Relaxed structures from a DFT study of one Al atom on free-standing monolayer 1H-MoSe2 with one Se vacancy in the upper face

They can include metastable forms and reference structures, such as a clean host or a free molecule. Learned potentials proposed many of the starting structures, and made any amorphous part.

A slab (AlMo27Se53, net moment 1 μB), relaxed in r2SCAN+rVV10:
81
Lattice="14.8664 8.5831 0 -14.8664 8.5831 0 0 0 17" pbc="T T F"
Se -1.639 2.869 6.723
Se 1.677 2.869 6.723
Se -14.848 8.572 6.685
Se -11.524 8.567 6.723
Se 11.561 8.567 6.723
Se -1.647 14.279 6.724
Se 1.684 14.278 6.723
Se -4.938 2.85 6.78
Se -9.885 5.706 6.777
Se -6.586 5.71 6.786
Se -3.288 5.714 6.783
Se 0.019 5.718 6.777
Se 3.325 5.714 6.783
Se 6.623 5.71 6.787
Se -8.236 8.572 6.783
Se -4.937 8.572 6.794
Se -1.635 8.574 6.787
Se 1.672 8.574 6.787
Se 4.974 8.571 6.794
Se 8.273 8.572 6.783
Se -9.891 11.433 6.78
Se -6.59 11.43 6.787
Se -3.286 11.428 6.783
Se 0.019 11.431 6.78
Se 3.324 11.428 6.783
Se 6.628 11.43 6.787
Se -4.944 14.29 6.778
Mo -1.62 0.934 8.336
Mo -13.209 9.517 8.337
Mo 0.02 15.263 8.337
Mo -6.587 3.802 8.443
Mo -3.273 3.794 8.425
Mo 0.019 3.781 8.406
Mo 3.31 3.793 8.426
Mo -11.563 6.675 8.406
Mo -8.241 6.666 8.439
Mo -4.935 6.661 8.448
Mo -1.634 6.662 8.44
Mo 1.671 6.662 8.44
Mo 4.973 6.66 8.449
Mo 8.279 6.666 8.44
Mo -9.907 9.519 8.426
Mo -6.592 9.526 8.448
Mo -3.282 9.528 8.449
Mo 0.019 9.527 8.443
Mo 3.32 9.528 8.448
Mo 6.63 9.526 8.448
Mo 9.944 9.52 8.426
Mo -8.242 12.385 8.444
Mo -4.935 12.387 8.44
Mo -1.631 12.402 8.426
Mo 1.669 12.401 8.426
Mo 4.972 12.386 8.439
Mo -3.266 15.259 8.407
Se -4.924 2.842 10.087
Se -1.599 2.794 10.063
Se 1.636 2.793 10.063
Se -9.914 5.723 10.081
Se -6.592 5.709 10.102
Se -3.277 5.694 10.096
Se 0.019 5.685 10.081
Se 3.314 5.694 10.097
Se 6.63 5.709 10.103
Se -11.61 8.569 10.063
Se -8.259 8.572 10.097
Se -4.937 8.571 10.105
Se -1.63 8.569 10.103
Se 1.668 8.569 10.103
Se 4.974 8.572 10.105
Se 8.296 8.573 10.097
Se 11.647 8.57 10.064
Se -9.906 11.425 10.087
Se -6.588 11.436 10.103
Se -3.274 11.448 10.097
Se 0.019 11.448 10.087
Se 3.312 11.448 10.096
Se 6.625 11.436 10.102
Se -4.915 14.306 10.081
Se -1.601 14.352 10.064
Se 1.64 14.351 10.063
Al -14.851 8.573 10.315

A slab (AlMo27Se53, net moment 1 μB), relaxed in r2SCAN+rVV10:
81
Lattice="14.8664 8.5831 0 -14.8664 8.5831 0 0 0 17" pbc="T T F"
Al -0.022 15.226 5.868
Se -0.02 0.056 7.606
Se -1.678 2.901 7.706
Se 1.671 2.852 7.745
Se -11.546 8.618 7.72
Se 11.513 8.603 7.701
Se -1.707 14.274 7.687
Se 1.724 14.25 7.657
Se -4.97 2.875 7.787
Se 4.962 2.869 7.805
Se -9.874 5.721 7.773
Se -6.597 5.729 7.807
Se -3.311 5.736 7.799
Se 0.002 5.728 7.788
Se 3.305 5.714 7.811
Se 6.595 5.719 7.818
Se 9.881 5.722 7.782
Se -8.25 8.594 7.803
Se -4.959 8.586 7.819
Se -1.658 8.577 7.805
Se 1.658 8.569 7.806
Se 4.955 8.57 7.82
Se 8.239 8.584 7.798
Se -6.611 11.446 7.816
Se -3.315 11.429 7.791
Se 0.001 11.408 7.762
Se 3.318 11.415 7.787
Se 6.609 11.439 7.804
Mo 0.064 15.296 9.229
Mo -1.635 0.97 9.284
Mo -13.281 9.473 9.329
Mo -3.295 3.809 9.431
Mo -0.004 3.778 9.4
Mo -11.572 6.702 9.373
Mo 11.568 6.715 9.384
Mo -9.93 9.537 9.441
Mo 9.917 9.542 9.425
Mo -1.63 12.401 9.407
Mo 1.642 12.401 9.405
Mo 4.948 12.404 9.444
Mo -6.609 3.82 9.459
Mo 3.291 3.791 9.451
Mo 6.604 3.814 9.475
Mo -8.257 6.683 9.455
Mo -4.952 6.676 9.473
Mo -1.651 6.667 9.457
Mo 1.649 6.663 9.463
Mo 4.947 6.665 9.48
Mo 8.257 6.68 9.46
Mo -6.611 9.541 9.476
Mo -3.3 9.542 9.467
Mo 0.002 9.533 9.451
Mo 3.3 9.532 9.466
Mo 6.605 9.536 9.47
Mo -4.945 12.41 9.454
Se 1.585 2.742 11.049
Se -1.608 2.768 11.046
Se -11.677 8.57 11.044
Se 11.668 8.605 11.026
Se -1.555 14.42 10.972
Se 1.602 14.401 11.003
Se -4.939 2.853 11.097
Se -9.951 5.748 11.076
Se -6.613 5.724 11.123
Se -3.291 5.697 11.115
Se -0.003 5.67 11.093
Se 3.284 5.689 11.126
Se 6.613 5.723 11.132
Se 9.956 5.755 11.087
Se -8.288 8.585 11.117
Se -4.951 8.588 11.131
Se -1.644 8.579 11.117
Se 1.644 8.576 11.12
Se 4.951 8.583 11.132
Se 8.285 8.591 11.113
Se -9.932 11.427 11.117
Se -6.594 11.456 11.126
Se -3.27 11.48 11.101
Se 0.004 11.473 11.082
Se 3.279 11.472 11.096
Se 6.597 11.456 11.115

A slab (AlMo27Se53, net moment 1 μB), relaxed in r2SCAN+rVV10:
81
Lattice="14.8664 8.5831 0 -14.8664 8.5831 0 0 0 17" pbc="T T F"
Al -1.697 16.177 5.829
Se 0.019 0.014 7.633
Se -1.666 2.909 7.725
Se 11.521 8.604 7.733
Se -1.655 14.261 7.735
Se 1.685 14.271 7.724
Se -4.976 2.882 7.821
Se 1.679 2.854 7.782
Se 4.961 2.865 7.846
Se -9.894 5.721 7.821
Se -6.608 5.731 7.847
Se -3.312 5.735 7.835
Se 0.008 5.738 7.823
Se 3.309 5.719 7.849
Se 9.886 5.708 7.806
Se -11.556 8.61 7.782
Se -8.26 8.589 7.848
Se -1.655 8.58 7.846
Se 1.659 8.578 7.848
Se 8.233 8.587 7.832
Se -3.313 11.42 7.832
Se 0.007 11.417 7.821
Se 3.31 11.431 7.835
Se 6.603 11.443 7.846
Se 6.598 5.72 7.855
Se -4.964 8.582 7.859
Se 4.95 8.577 7.859
Se -6.614 11.437 7.854
Mo -1.593 0.986 9.301
Mo 0.059 15.297 9.3
Mo 1.572 0.906 9.382
Mo 0.002 3.786 9.43
Mo -11.587 6.692 9.429
Mo 11.579 6.686 9.404
Mo -6.609 3.82 9.497
Mo -3.291 3.801 9.461
Mo 3.294 3.796 9.489
Mo 6.605 3.813 9.513
Mo -8.266 6.681 9.499
Mo -4.956 6.672 9.51
Mo -1.65 6.667 9.493
Mo 1.653 6.668 9.5
Mo 4.951 6.67 9.517
Mo 8.267 6.682 9.49
Mo -9.933 9.538 9.489
Mo -6.615 9.536 9.516
Mo -3.304 9.536 9.507
Mo 0.003 9.533 9.498
Mo 3.3 9.54 9.51
Mo 6.606 9.537 9.507
Mo 9.91 9.549 9.462
Mo -4.947 12.402 9.49
Mo -1.642 12.392 9.461
Mo 1.646 12.417 9.461
Mo 4.948 12.404 9.492
Se 11.686 8.603 11.029
Se -1.572 14.404 11.028
Se -1.597 2.765 11.074
Se 1.586 2.758 11.093
Se -4.935 2.851 11.132
Se -9.954 5.747 11.127
Se -3.29 5.689 11.147
Se 0 5.673 11.127
Se 9.965 5.754 11.115
Se -11.684 8.577 11.092
Se 8.291 8.591 11.147
Se -3.281 11.469 11.147
Se 0.001 11.468 11.132
Se 3.281 11.474 11.146
Se 1.596 14.403 11.074
Se 4.936 2.85 11.159
Se -6.616 5.721 11.163
Se 3.289 5.695 11.163
Se 6.621 5.727 11.165
Se -8.291 8.584 11.162
Se -4.955 8.581 11.17
Se -1.647 8.574 11.158
Se 1.647 8.577 11.164
Se 4.954 8.585 11.171
Se -6.596 11.454 11.165
Se 6.601 11.454 11.157

A slab (AlMo27Se53, net moment 1 μB), relaxed in r2SCAN+rVV10:
81
Lattice="14.8664 8.5831 0 -14.8664 8.5831 0 0 0 17" pbc="T T F"
Al -13.17 7.604 5.827
Se 14.844 8.594 7.636
Se 1.663 2.908 7.728
Se -11.526 8.604 7.738
Se -1.688 14.271 7.728
Se 1.654 14.26 7.736
Se -4.964 2.865 7.848
Se -1.68 2.853 7.786
Se 4.973 2.882 7.824
Se -9.888 5.708 7.808
Se -0.01 5.739 7.825
Se 3.309 5.735 7.839
Se 9.892 5.722 7.826
Se -8.236 8.588 7.834
Se 1.653 8.58 7.848
Se 11.555 8.611 7.787
Se -6.605 11.444 7.849
Se -3.313 11.432 7.838
Se -0.01 11.418 7.823
Se 3.311 11.42 7.834
Se -6.6 5.72 7.857
Se -3.311 5.719 7.851
Se 6.606 5.731 7.851
Se -4.952 8.578 7.862
Se -1.662 8.579 7.85
Se 4.961 8.582 7.862
Se 8.258 8.589 7.851
Se 6.612 11.437 7.857
Mo 1.586 0.987 9.304
Mo -0.058 15.295 9.302
Mo -1.571 0.908 9.387
Mo -0.004 3.787 9.432
Mo 11.585 6.692 9.434
Mo 3.284 15.268 9.406
Mo -6.607 3.814 9.515
Mo -3.296 3.795 9.492
Mo 3.289 3.8 9.464
Mo 6.606 3.82 9.501
Mo -8.269 6.682 9.492
Mo -4.953 6.67 9.519
Mo -1.655 6.668 9.503
Mo 1.648 6.667 9.495
Mo 4.953 6.672 9.513
Mo 8.264 6.681 9.503
Mo -9.913 9.55 9.464
Mo -6.609 9.537 9.51
Mo -3.303 9.54 9.513
Mo -0.006 9.534 9.5
Mo 3.302 9.536 9.51
Mo 6.613 9.536 9.519
Mo 9.931 9.539 9.492
Mo -4.95 12.405 9.496
Mo -1.648 12.416 9.464
Mo 1.639 12.392 9.464
Mo 4.945 12.402 9.492
Se -11.691 8.603 11.031
Se 1.571 14.403 11.032
Se -1.587 2.76 11.096
Se 1.593 2.764 11.078
Se 4.932 2.85 11.136
Se -0.002 5.674 11.13
Se 3.287 5.689 11.15
Se 9.952 5.747 11.131
Se -9.967 5.754 11.117
Se -8.294 8.591 11.15
Se 11.683 8.579 11.096
Se -3.284 11.474 11.15
Se -0.003 11.468 11.135
Se 3.279 11.469 11.149
Se -1.596 14.403 11.077
Se -4.939 2.851 11.162
Se -6.623 5.727 11.167
Se -3.291 5.695 11.165
Se 6.613 5.721 11.166
Se -4.956 8.585 11.173
Se -1.649 8.578 11.166
Se 1.645 8.574 11.16
Se 4.952 8.581 11.173
Se 8.288 8.584 11.166
Se -6.604 11.454 11.16
Se 6.594 11.454 11.167

A slab (AlMo27Se53, net moment 1 μB), relaxed in r2SCAN+rVV10:
81
Lattice="14.8664 8.5831 0 -14.8664 8.5831 0 0 0 17" pbc="T T F"
Se -1.666 2.917 6.814
Se 1.652 2.872 6.841
Se -11.517 8.566 6.809
Se 11.51 8.568 6.818
Se -1.662 14.297 6.842
Se 1.691 14.27 6.806
Se -4.964 2.865 6.859
Se 4.953 2.86 6.877
Se -9.894 5.711 6.857
Se -6.601 5.726 6.86
Se -3.309 5.742 6.861
Se 0 5.726 6.874
Se 3.302 5.717 6.874
Se 6.602 5.716 6.874
Se 9.909 5.721 6.876
Se -8.243 8.587 6.863
Se -4.951 8.594 6.874
Se -1.652 8.591 6.872
Se 1.649 8.579 6.873
Se 4.95 8.571 6.874
Se 8.241 8.576 6.862
Se 14.859 8.586 6.9
Se -6.606 11.448 6.874
Se -3.302 11.448 6.874
Se -0.001 11.445 6.875
Se 3.31 11.426 6.862
Se 6.608 11.435 6.86
Mo -1.754 1.018 8.46
Mo -6.613 3.817 8.516
Mo -3.309 3.832 8.509
Mo -0.02 3.802 8.514
Mo 3.291 3.81 8.527
Mo -8.249 6.677 8.517
Mo -4.956 6.682 8.526
Mo -1.657 6.682 8.526
Mo 1.653 6.673 8.532
Mo 4.951 6.667 8.536
Mo 8.252 6.676 8.528
Mo 11.566 6.698 8.516
Mo -13.133 9.519 8.465
Mo -9.906 9.52 8.518
Mo -6.604 9.541 8.531
Mo -3.3 9.545 8.535
Mo 0.001 9.536 8.532
Mo 3.302 9.53 8.53
Mo 6.602 9.532 8.526
Mo 9.894 9.532 8.51
Mo -8.259 12.396 8.533
Mo -4.953 12.397 8.533
Mo -1.654 12.408 8.527
Mo 1.669 12.398 8.516
Mo 4.96 12.386 8.517
Mo 0.06 15.19 8.466
Mo 3.304 15.255 8.497
Al 14.774 8.622 10.02
Se 1.626 2.816 10.169
Se -4.962 2.865 10.166
Se -1.666 2.867 10.18
Se -9.909 5.719 10.162
Se -6.607 5.721 10.18
Se -3.307 5.726 10.182
Se -0.006 5.712 10.176
Se 3.296 5.71 10.193
Se 6.607 5.718 10.192
Se 9.919 5.732 10.178
Se -11.565 8.553 10.178
Se -8.257 8.578 10.182
Se -4.954 8.587 10.188
Se -1.649 8.585 10.191
Se 1.65 8.58 10.191
Se 4.953 8.578 10.188
Se 8.255 8.584 10.183
Se 11.555 8.595 10.18
Se -9.917 11.433 10.179
Se -6.606 11.446 10.193
Se 3.31 11.442 10.181
Se 6.608 11.444 10.18
Se -3.297 11.455 10.194
Se 0.007 11.452 10.178
Se -1.624 14.346 10.171
Se 1.678 14.315 10.179

A slab (AlMo27Se53, net moment 1 μB), relaxed in r2SCAN+rVV10:
81
Lattice="14.8664 8.5831 0 -14.8664 8.5831 0 0 0 17" pbc="T T F"
Se -0.115 0.185 6.388
Se 1.655 3.075 6.398
Se -1.724 2.89 6.626
Se -0.038 5.82 6.627
Se 3.323 5.793 6.638
Se -11.584 8.509 6.569
Se -9.905 11.427 6.638
Se 1.793 14.187 6.575
Se 5.101 14.204 6.597
Se -6.571 5.695 6.712
Se -3.325 5.737 6.698
Se 6.627 5.706 6.723
Se -8.276 8.573 6.685
Se -4.974 8.6 6.743
Se -1.693 8.636 6.734
Se 1.628 8.635 6.7
Se 4.99 8.582 6.713
Se 3.339 11.401 6.699
Se 6.658 11.386 6.722
Se 9.915 11.389 6.744
Se 11.547 8.5 6.82
Se 8.302 8.552 6.786
Se -6.593 11.443 6.766
Se -0.081 11.494 6.814
Se -4.903 14.292 6.843
Se -3.281 11.511 6.861
Se -1.349 14.48 7.324
Mo 1.531 1.231 8.004
Mo 0.92 15.936 8.15
Mo 3.272 3.839 8.235
Mo -0.008 3.862 8.214
Mo 3.464 15.06 8.244
Mo -1.601 0.999 8.282
Mo -8.255 6.646 8.338
Mo -1.67 6.697 8.347
Mo 1.644 6.694 8.305
Mo -10.01 9.506 8.262
Mo -3.301 3.824 8.354
Mo 6.558 3.786 8.366
Mo 8.232 6.638 8.439
Mo -4.956 6.67 8.378
Mo 4.951 6.67 8.351
Mo -6.66 9.513 8.39
Mo -3.342 9.527 8.433
Mo -0.02 9.535 8.406
Mo 3.322 9.518 8.364
Mo 6.627 9.509 8.405
Mo 1.69 12.314 8.372
Mo 5.008 12.369 8.354
Mo 8.278 12.376 8.386
Mo 9.94 9.525 8.452
Mo -4.992 12.388 8.491
Mo 11.456 6.675 8.629
Mo -1.681 12.354 8.623
Se -11.959 8.497 9.733
Al -0.993 15.917 9.705
Se 4.834 2.803 9.943
Se -1.563 2.873 9.946
Se 1.59 2.864 9.863
Se 0.003 5.709 9.944
Se -6.612 5.72 10.024
Se -3.289 5.717 10.023
Se 3.27 5.69 9.954
Se 6.531 5.676 10.044
Se 1.662 8.547 10.012
Se -8.399 8.567 9.982
Se 4.95 8.552 10.035
Se 3.356 11.41 10.026
Se 6.628 11.424 10.045
Se 1.682 14.251 9.95
Se 5.003 14.266 10.03
Se -4.93 2.89 10.057
Se -5.018 8.548 10.058
Se -1.664 8.552 10.055
Se 8.257 8.565 10.087
Se -6.708 11.398 10.068
Se 0.067 11.389 10.116
Se 9.759 5.689 10.188
Se 11.659 8.685 10.18
Se -3.401 11.341 10.17
Se -1.991 14.057 10.612

A slab (AlMo27Se53, net moment 1 μB), relaxed in r2SCAN+rVV10:
81
Lattice="14.8664 8.5831 0 -14.8664 8.5831 0 0 0 17" pbc="T T F"
Se -2.082 13.935 6.393
Se 0.114 0.244 6.807
Se 11.46 8.659 6.818
Se -1.688 2.941 6.923
Se 1.699 3.021 6.918
Se 9.722 5.664 6.927
Se -4.995 2.898 7.019
Se -0.015 5.77 7.043
Se 8.193 8.575 7.019
Se -3.399 11.312 7.007
Se 0.05 11.388 7.025
Se -6.615 5.725 7.103
Se -3.332 5.742 7.059
Se 6.541 5.69 7.069
Se 3.307 5.763 7.074
Se -11.531 8.539 7.109
Se -8.297 8.574 7.132
Se -5.01 8.551 7.102
Se -1.683 8.57 7.067
Se 1.654 8.582 7.08
Se 4.942 8.582 7.082
Se -9.93 11.413 7.103
Se -6.675 11.392 7.081
Se 3.312 11.446 7.107
Se 6.594 11.438 7.093
Se 5.01 14.265 7.081
Se 1.581 14.352 7.293
Al -0.899 15.422 7.529
Mo -1.66 0.973 8.441
Mo 11.457 6.697 8.404
Mo -1.674 12.333 8.539
Mo 1.631 1.173 8.594
Mo -0.003 3.81 8.635
Mo 9.903 9.533 8.614
Mo -3.3 3.801 8.67
Mo 3.286 3.851 8.719
Mo -1.676 6.669 8.718
Mo 1.64 6.68 8.728
Mo 4.945 6.681 8.748
Mo 8.223 6.659 8.678
Mo -3.344 9.506 8.733
Mo -0.025 9.523 8.718
Mo 6.605 9.521 8.73
Mo -4.984 12.39 8.662
Mo 8.262 12.385 8.735
Mo 6.576 3.803 8.751
Mo -8.252 6.656 8.78
Mo -4.96 6.657 8.759
Mo -9.96 9.524 8.774
Mo -6.637 9.518 8.776
Mo 3.309 9.526 8.75
Mo 1.637 12.311 8.778
Mo 4.974 12.389 8.778
Mo 3.442 15.137 8.804
Mo 0.854 15.956 9.159
Se -1.37 14.538 9.831
Se 11.657 8.537 10.142
Se -1.608 2.724 10.244
Se -4.873 14.343 10.248
Se -0.027 5.684 10.346
Se 8.308 8.566 10.333
Se 9.946 11.39 10.333
Se -3.281 11.5 10.301
Se -0.099 11.453 10.343
Se 1.595 2.899 10.362
Se 4.909 2.865 10.41
Se -6.584 5.69 10.422
Se -3.289 5.665 10.381
Se 3.285 5.735 10.4
Se 6.617 5.725 10.391
Se -11.813 8.562 10.365
Se -8.304 8.579 10.44
Se -4.966 8.57 10.425
Se -1.673 8.569 10.384
Se 1.624 8.579 10.39
Se 4.965 8.577 10.408
Se 3.308 11.398 10.43
Se 6.636 11.408 10.408
Se -6.596 11.465 10.387
Se -9.822 5.677 10.488
Se 1.824 14.178 10.607

A slab (AlMo27Se53, net moment 1 μB), relaxed in r2SCAN+rVV10:
81
Lattice="14.8664 8.5831 0 -14.8664 8.5831 0 0 0 17" pbc="T T F"
Se -0.006 0.033 5.566
Se 11.561 8.615 5.641
Se -1.623 14.297 5.637
Se -1.662 2.799 5.7
Se 1.661 2.836 5.716
Se -4.962 2.881 5.712
Se -9.907 5.727 5.747
Se 9.902 5.721 5.702
Se -11.568 8.613 5.704
Se 8.232 8.583 5.707
Se 1.634 14.308 5.687
Se 4.958 2.865 5.767
Se -6.604 5.731 5.772
Se -3.3 5.699 5.783
Se -0.007 5.702 5.769
Se 3.295 5.714 5.776
Se 6.598 5.72 5.767
Se -8.254 8.592 5.774
Se -4.948 8.582 5.791
Se -1.655 8.574 5.789
Se 1.64 8.575 5.787
Se 4.939 8.582 5.775
Se -6.597 11.445 5.776
Se -3.292 11.449 5.774
Se -0.007 11.439 5.765
Se 3.292 11.442 5.763
Se 6.601 11.448 5.761
Mo 11.626 6.727 7.265
Mo 13.263 9.428 7.281
Mo -13.296 9.479 7.31
Mo 9.92 9.536 7.321
Mo -0.033 15.379 7.254
Mo -3.295 3.74 7.401
Mo -0.013 3.739 7.377
Mo 3.29 3.789 7.418
Mo 6.612 3.816 7.427
Mo -11.602 6.702 7.358
Mo -8.268 6.679 7.423
Mo -4.951 6.662 7.439
Mo -1.651 6.65 7.437
Mo 1.641 6.653 7.436
Mo 4.95 6.672 7.431
Mo 8.28 6.697 7.386
Mo -9.933 9.54 7.413
Mo -6.605 9.543 7.441
Mo -3.296 9.546 7.444
Mo -0.008 9.543 7.44
Mo 3.294 9.543 7.435
Mo 6.614 9.536 7.41
Mo -4.936 12.428 7.41
Mo 1.632 12.427 7.398
Mo 4.942 12.407 7.412
Mo 8.268 12.389 7.41
Mo -1.637 12.461 7.398
Se -1.622 2.653 9.007
Se 1.594 2.747 9.026
Se 9.991 5.812 9.025
Se -11.671 8.579 9.018
Se 4.905 14.33 9.05
Se 1.56 14.428 8.987
Se -1.613 14.523 9
Se 4.947 2.854 9.079
Se -0.01 5.644 9.069
Se -6.614 5.706 9.082
Se -3.293 5.656 9.077
Se 3.294 5.695 9.086
Se 6.635 5.736 9.068
Se -8.283 8.586 9.083
Se -4.95 8.58 9.097
Se -1.651 8.572 9.097
Se 1.644 8.575 9.092
Se 4.962 8.588 9.082
Se 8.311 8.587 9.055
Se 6.603 11.448 9.066
Se 9.94 11.38 9.056
Se -6.585 11.471 9.082
Se -3.278 11.497 9.073
Se -0.01 11.493 9.072
Se 3.28 11.478 9.073
Al 11.318 8.438 9.364
Se 11.961 8.674 11.434

A slab (AlMo27Se53, net moment 1 μB), relaxed in r2SCAN+rVV10:
81
Lattice="14.8664 8.5831 0 -14.8664 8.5831 0 0 0 17" pbc="T T F"
Se -1.661 3.189 6.671
Se 11.373 8.422 6.677
Se -11.466 8.511 6.824
Se 1.66 2.894 6.886
Se -6.641 5.738 6.945
Se -3.358 5.829 6.908
Se 0.021 5.804 6.948
Se -8.238 8.577 6.948
Se 8.191 8.573 6.941
Se 9.809 11.473 6.866
Se -5.033 14.238 6.919
Se -1.632 14.249 6.922
Se 4.934 2.873 6.977
Se 3.299 5.697 7.016
Se 6.567 5.722 6.995
Se -4.974 8.621 6.964
Se -1.655 8.614 6.982
Se 1.657 8.59 7.01
Se 4.924 8.566 7.014
Se -6.644 11.442 6.977
Se -3.318 11.438 6.977
Se 0.007 11.432 6.998
Se 3.283 11.427 7.001
Se 6.554 11.421 6.971
Se 1.636 14.289 6.958
Se 4.942 14.272 6.968
Se 14.744 8.642 7.23
Al -2.289 1.379 7.984
Mo -3.41 3.887 8.495
Mo -13.052 9.527 8.467
Mo 9.887 9.564 8.512
Mo -3.327 15.153 8.514
Mo 3.251 3.757 8.64
Mo 6.583 3.812 8.646
Mo -0.007 3.873 8.558
Mo -11.576 6.682 8.597
Mo -8.276 6.675 8.612
Mo -4.993 6.711 8.607
Mo -1.67 6.687 8.609
Mo 8.252 6.675 8.617
Mo -9.897 9.522 8.586
Mo -6.624 9.54 8.633
Mo -3.323 9.542 8.638
Mo 6.591 9.524 8.646
Mo -4.989 12.388 8.628
Mo -1.659 12.389 8.629
Mo 4.935 12.383 8.644
Mo 8.222 12.4 8.592
Mo -0.016 15.214 8.609
Mo 1.643 6.675 8.656
Mo 4.936 6.662 8.675
Mo -0.004 9.535 8.659
Mo 3.295 9.535 8.679
Mo 1.65 12.406 8.653
Mo -0.413 0.841 9.633
Se 11.879 8.587 9.998
Se -1.703 2.966 10.188
Se -3.351 5.722 10.236
Se -11.57 8.575 10.233
Se 9.904 11.436 10.201
Se 1.467 2.694 10.31
Se -6.629 5.718 10.263
Se -0.026 5.718 10.273
Se 3.272 5.665 10.313
Se 6.615 5.722 10.306
Se 9.922 5.734 10.257
Se -8.277 8.575 10.277
Se -4.978 8.589 10.292
Se -1.675 8.575 10.294
Se 1.639 8.575 10.328
Se 4.957 8.576 10.329
Se 8.325 8.599 10.253
Se -9.94 11.404 10.28
Se -6.628 11.442 10.3
Se 6.604 11.445 10.289
Se -3.322 11.453 10.292
Se -0.012 11.454 10.305
Se 3.29 11.459 10.325
Se -1.666 14.337 10.266
Se 4.933 14.313 10.271
Se 1.626 14.372 10.296

A slab (AlMo27Se53, net moment 1 μB), relaxed in r2SCAN+rVV10:
81
Lattice="14.8664 8.5831 0 -14.8664 8.5831 0 0 0 17" pbc="T T F"
Se 10.86 8.317 6.413
Se -14.562 8.488 6.799
Al 12.915 9.019 6.779
Se -1.655 14.237 6.985
Se -5.001 2.919 7.149
Se -5.077 14.185 7.119
Se 1.719 14.249 7.108
Se -1.608 2.83 7.225
Se 1.734 2.923 7.179
Se -9.898 5.737 7.229
Se -6.617 5.747 7.243
Se -3.301 5.727 7.224
Se 0.025 5.749 7.231
Se 6.547 5.704 7.231
Se -11.48 8.632 7.19
Se -1.652 8.565 7.239
Se 8.062 8.584 7.169
Se -6.639 11.407 7.242
Se -3.324 11.396 7.181
Se 0.019 11.411 7.181
Se 3.311 11.433 7.236
Se 6.568 11.463 7.236
Se 3.31 5.742 7.267
Se -8.242 8.586 7.258
Se -4.963 8.573 7.252
Se 1.655 8.588 7.257
Se 4.905 8.588 7.266
Se -9.89 11.453 7.261
Mo 11.54 6.685 8.568
Mo -0.017 15.298 8.592
Mo 9.855 9.532 8.677
Mo 1.614 1.006 8.756
Mo -3.325 3.789 8.837
Mo -11.589 6.713 8.827
Mo 8.234 6.675 8.821
Mo -4.958 12.379 8.846
Mo -1.652 12.418 8.77
Mo 1.637 12.415 8.839
Mo 0.06 3.826 8.863
Mo 3.322 3.822 8.91
Mo 6.613 3.82 8.915
Mo -8.265 6.685 8.912
Mo -4.946 6.666 8.902
Mo -1.644 6.653 8.896
Mo 1.653 6.689 8.919
Mo 4.947 6.686 8.928
Mo -9.888 9.549 8.908
Mo -6.604 9.528 8.924
Mo -3.301 9.534 8.887
Mo -0.009 9.545 8.889
Mo 3.284 9.555 8.927
Mo 6.562 9.554 8.902
Mo 4.934 12.421 8.899
Mo 8.247 12.402 8.867
Mo -1.068 0.952 8.958
Se 11.733 8.615 10.174
Se -1.659 14.456 10.292
Se 10.001 5.795 10.387
Se 9.919 11.355 10.447
Se 1.519 14.436 10.402
Se -1.587 2.815 10.53
Se 1.63 2.794 10.531
Se -3.297 5.659 10.538
Se -9.972 5.762 10.535
Se -11.677 8.611 10.483
Se -1.655 8.578 10.548
Se 8.322 8.6 10.458
Se -3.266 11.495 10.494
Se -0.035 11.507 10.493
Se -6.605 5.705 10.553
Se 0.009 5.7 10.557
Se 3.299 5.721 10.585
Se 6.644 5.746 10.552
Se -8.265 8.58 10.586
Se -4.935 8.576 10.566
Se 1.627 8.606 10.576
Se 4.946 8.603 10.587
Se -9.899 11.447 10.578
Se -6.574 11.464 10.559
Se 3.26 11.5 10.554
Se 6.6 11.47 10.552

A slab (AlMo27Se53, net moment 1 μB), relaxed in r2SCAN+rVV10:
81
Lattice="14.8664 8.5831 0 -14.8664 8.5831 0 0 0 17" pbc="T T F"
Se 0.021 0.017 5.871
Se -11.509 8.577 5.935
Se 1.698 2.849 5.961
Se -1.619 2.86 5.967
Se -9.871 5.702 6.007
Se -6.567 5.693 6.04
Se -3.259 5.701 6.032
Se 0.047 5.719 6.01
Se 3.351 5.716 6.024
Se 6.649 5.709 6.043
Se -8.216 8.564 6.016
Se -4.913 8.557 6.038
Se -1.611 8.575 6.029
Se 1.692 8.582 6.031
Se 11.554 8.578 5.996
Se -9.869 11.429 6.01
Se -6.568 11.419 6.031
Se -3.264 11.43 6.027
Se 0.034 11.44 6.02
Se 3.329 11.443 6.03
Se 6.64 11.427 6.046
Se -4.927 14.28 6.027
Se -1.604 14.305 5.989
Se 1.654 14.308 5.971
Se 4.996 8.582 6.053
Se 8.303 8.577 6.086
Se 9.945 11.411 6.076
Mo -13.194 9.453 7.542
Mo 0.049 3.784 7.638
Mo -11.552 6.684 7.623
Mo 13.272 9.492 7.553
Mo 0.042 15.366 7.586
Mo -3.231 3.789 7.681
Mo 3.337 3.785 7.656
Mo -4.91 6.648 7.697
Mo 8.309 6.639 7.706
Mo -8.231 6.663 7.678
Mo -1.601 6.661 7.681
Mo 1.693 6.664 7.679
Mo 4.993 6.661 7.7
Mo -9.893 9.512 7.654
Mo -6.574 9.512 7.688
Mo -3.261 9.525 7.69
Mo 0.038 9.536 7.685
Mo 3.33 9.541 7.697
Mo 6.634 9.543 7.72
Mo 9.969 9.511 7.742
Mo -8.225 12.37 7.685
Mo -4.915 12.375 7.69
Mo -1.606 12.402 7.671
Mo 1.668 12.421 7.669
Mo 4.978 12.396 7.689
Mo 8.275 12.38 7.709
Mo -3.258 15.243 7.656
Se 1.658 2.735 9.261
Se -1.538 2.758 9.288
Se -9.919 5.74 9.315
Se -6.586 5.722 9.349
Se -3.235 5.699 9.344
Se 0.051 5.677 9.32
Se 3.327 5.68 9.336
Se 11.764 8.534 9.33
Se -11.62 8.561 9.288
Se -8.254 8.57 9.332
Se -4.916 8.564 9.347
Se -1.606 8.57 9.343
Se 1.681 8.571 9.345
Se -9.897 11.408 9.323
Se -6.573 11.417 9.345
Se -3.249 11.442 9.343
Se 0.036 11.457 9.336
Se 3.309 11.47 9.343
Se -4.885 14.274 9.345
Se -1.549 14.376 9.289
Se 1.637 14.411 9.288
Se -4.893 2.897 9.369
Se 6.637 5.682 9.352
Se 8.269 8.534 9.385
Se 4.967 8.573 9.36
Se 6.61 11.455 9.373
Al 10.055 9.476 11.129
